Relaxed structures from a DFT study of a free-standing (001) film of 6 cation layers cut from anatase (I41/amd) TiO2; 2×2 cell, with 2 × (O added as a peroxide) on each face per 57 Å² cell

They can include metastable forms, forms that only their symmetry keeps from distorting, and reference structures, such as a clean host or a free molecule. Many lattices were held, and may come from another functional. Learned potentials proposed many of the starting structures, and made any amorphous part.

A film (52 O and 24 Ti atoms), relaxed in r2SCAN+rVV10:
76
Lattice="7.5494 0 0 0 7.5494 0 0 0 28.8" pbc="T T F"
O 3.77 1.03 7.009
O 7.544 2.777 7.009
O 3.77 5.583 7.882
O 7.545 5.773 7.881
O 7.545 1.77 8.004
O 3.771 2.035 8.006
Ti 7.545 4.033 8.403
Ti 3.77 7.324 8.404
Ti 3.771 3.844 8.522
Ti 7.545 7.513 8.522
O 1.867 3.876 8.863
O 5.674 3.877 8.864
O 1.899 7.48 8.864
O 5.641 7.479 8.864
O 7.545 0.008 10.408
O 3.77 3.801 10.408
O 7.545 3.823 10.421
O 3.77 7.538 10.422
Ti 1.917 0.017 10.822
Ti 5.623 0.017 10.822
Ti 1.848 3.792 10.822
Ti 5.692 3.793 10.822
O 1.883 1.905 11.215
O 5.658 1.905 11.216
O 1.883 5.68 11.238
O 5.657 5.68 11.238
O 1.891 0.021 12.81
O 5.653 0.021 12.809
O 1.878 3.789 12.809
O 5.666 3.79 12.81
Ti 1.884 1.906 13.209
Ti 5.659 1.905 13.209
Ti 1.884 5.68 13.209
Ti 5.659 5.68 13.209
O 3.772 1.91 13.609
O 7.546 1.901 13.609
O 3.772 5.676 13.606
O 7.546 5.685 13.606
O 1.884 1.909 15.189
O 5.659 1.901 15.189
O 1.884 5.675 15.193
O 5.659 5.684 15.192
Ti 3.772 1.905 15.589
Ti 7.547 1.905 15.589
Ti 3.772 5.68 15.59
Ti 7.547 5.68 15.59
O 0.003 0.021 15.99
O 3.766 0.021 15.989
O 3.778 3.789 15.99
O 7.54 3.789 15.989
O 3.771 1.905 17.583
O 7.547 1.905 17.583
O 3.772 5.68 17.561
O 7.546 5.68 17.561
Ti 0.03 0.017 17.978
Ti 3.738 0.017 17.978
Ti 3.805 3.792 17.978
Ti 7.512 3.792 17.977
O 5.659 0.011 18.392
O 1.884 3.802 18.392
O 5.659 3.822 18.379
O 1.884 7.537 18.379
O 3.788 3.875 19.936
O 7.529 3.875 19.936
O 0.013 7.478 19.936
O 3.755 7.478 19.936
Ti 1.884 3.843 20.278
Ti 5.659 7.512 20.28
Ti 5.659 4.033 20.396
Ti 1.884 7.323 20.396
O 5.659 1.765 20.804
O 1.884 2.035 20.794
O 1.884 5.582 20.919
O 5.659 5.772 20.92
O 1.884 1.029 21.791
O 5.659 2.778 21.791

A film (52 O and 24 Ti atoms), relaxed in r2SCAN+rVV10:
76
Lattice="7.5494 0 0 0 7.5494 0 0 0 28.8" pbc="T T F"
O 3.764 2.772 7.008
O 7.539 2.772 7.009
O 3.765 5.791 7.871
O 7.539 5.791 7.871
O 3.764 1.749 7.981
O 7.54 1.749 7.981
Ti 3.764 4.044 8.39
Ti 7.539 4.044 8.39
Ti 3.764 7.514 8.533
Ti 7.539 7.514 8.532
O 1.877 3.899 8.83
O 5.652 3.898 8.83
O 1.877 7.488 8.898
O 5.652 7.488 8.897
O 3.764 3.81 10.377
O 7.539 3.81 10.377
O 3.764 7.548 10.445
O 7.539 7.547 10.445
Ti 1.876 3.771 10.777
Ti 5.651 3.772 10.778
Ti 1.877 7.544 10.864
Ti 5.652 7.545 10.864
O 1.877 1.897 11.215
O 5.652 1.897 11.215
O 1.877 5.665 11.239
O 5.652 5.665 11.239
O 1.873 0.008 12.819
O 5.648 0.009 12.818
O 1.873 3.777 12.799
O 5.647 3.777 12.801
Ti 1.873 1.91 13.208
Ti 5.648 1.91 13.208
Ti 1.873 5.649 13.21
Ti 5.648 5.65 13.21
O 3.761 1.896 13.608
O 7.535 1.896 13.608
O 3.761 5.665 13.607
O 7.535 5.664 13.607
O 1.874 1.904 15.189
O 5.648 1.894 15.189
O 1.873 5.658 15.193
O 5.648 5.668 15.193
Ti 3.761 1.894 15.589
Ti 7.536 1.894 15.589
Ti 3.761 5.669 15.591
Ti 7.536 5.669 15.591
O 3.754 0.009 15.989
O 7.542 0.009 15.989
O 3.768 3.778 15.991
O 7.529 3.778 15.991
O 3.759 1.893 17.583
O 7.534 1.893 17.583
O 3.759 5.668 17.561
O 7.534 5.668 17.561
Ti 0.018 0.006 17.978
Ti 3.725 0.006 17.978
Ti 3.793 3.781 17.977
Ti 7.499 3.781 17.977
O 1.872 3.789 18.392
O 5.646 3.811 18.379
O 1.872 7.526 18.379
O 5.646 7.547 18.392
O 3.775 3.865 19.936
O 7.517 3.865 19.937
O 0.001 7.469 19.936
O 3.743 7.469 19.936
Ti 1.872 3.833 20.278
Ti 5.646 7.502 20.278
Ti 5.646 4.022 20.397
Ti 1.872 7.312 20.397
O 5.647 1.758 20.798
O 1.872 2.026 20.797
O 1.872 5.572 20.919
O 5.646 5.762 20.919
O 1.871 1.018 21.791
O 5.645 2.766 21.792

A film (52 O and 24 Ti atoms), relaxed in r2SCAN+rVV10:
76
Lattice="7.5494 0 0 0 7.5494 0 0 0 28.8" pbc="T T F"
O 3.772 6.54 7.009
O 7.546 6.54 7.009
O 3.772 2.01 7.87
O 7.547 2.01 7.87
O 3.772 5.517 7.981
O 7.547 5.517 7.981
Ti 3.772 0.264 8.39
Ti 7.547 0.264 8.39
Ti 3.772 3.733 8.533
Ti 7.547 3.733 8.533
O 1.885 0.118 8.83
O 5.659 0.118 8.83
O 1.885 3.707 8.898
O 5.659 3.707 8.898
O 3.772 0.03 10.377
O 7.547 0.03 10.377
O 3.772 3.765 10.445
O 7.547 3.765 10.445
Ti 1.885 7.54 10.778
Ti 5.659 7.54 10.778
Ti 1.885 3.763 10.864
Ti 5.659 3.763 10.864
O 1.885 1.884 11.241
O 5.659 1.884 11.241
O 1.885 5.665 11.213
O 5.66 5.665 11.213
O 1.887 3.775 12.82
O 5.662 3.775 12.82
O 1.887 7.546 12.799
O 5.662 7.546 12.799
Ti 1.887 1.868 13.211
Ti 5.662 1.868 13.211
Ti 1.887 5.677 13.206
Ti 5.662 5.677 13.206
O 0 1.876 13.615
O 3.774 1.876 13.615
O 0 5.668 13.601
O 3.774 5.668 13.601
O 1.887 1.879 15.198
O 5.662 1.879 15.198
O 1.887 5.67 15.185
O 5.662 5.67 15.185
Ti -0.001 1.87 15.593
Ti 3.774 1.87 15.593
Ti -0.001 5.679 15.588
Ti 3.774 5.679 15.588
O 0 0.001 16
O 3.774 0.001 16
O -0.001 3.772 15.98
O 3.774 3.772 15.98
O 0.003 1.882 17.586
O 3.777 1.882 17.586
O 0.003 5.663 17.558
O 3.777 5.663 17.558
Ti 0.002 3.784 17.935
Ti 3.777 3.784 17.935
Ti 0.003 0.008 18.022
Ti 3.778 0.008 18.022
O 1.89 3.783 18.354
O 5.664 3.782 18.354
O 1.89 7.518 18.422
O 5.665 7.518 18.423
O 0.002 3.841 19.901
O 3.777 3.841 19.901
O 0.003 7.429 19.97
O 3.778 7.429 19.97
Ti 1.89 3.815 20.267
Ti 5.664 3.815 20.267
Ti 1.89 7.284 20.41
Ti 5.665 7.284 20.41
O 1.89 2.029 20.817
O 5.665 2.03 20.818
O 1.89 5.537 20.93
O 5.665 5.537 20.93
O 1.891 1.008 21.791
O 5.666 1.008 21.791
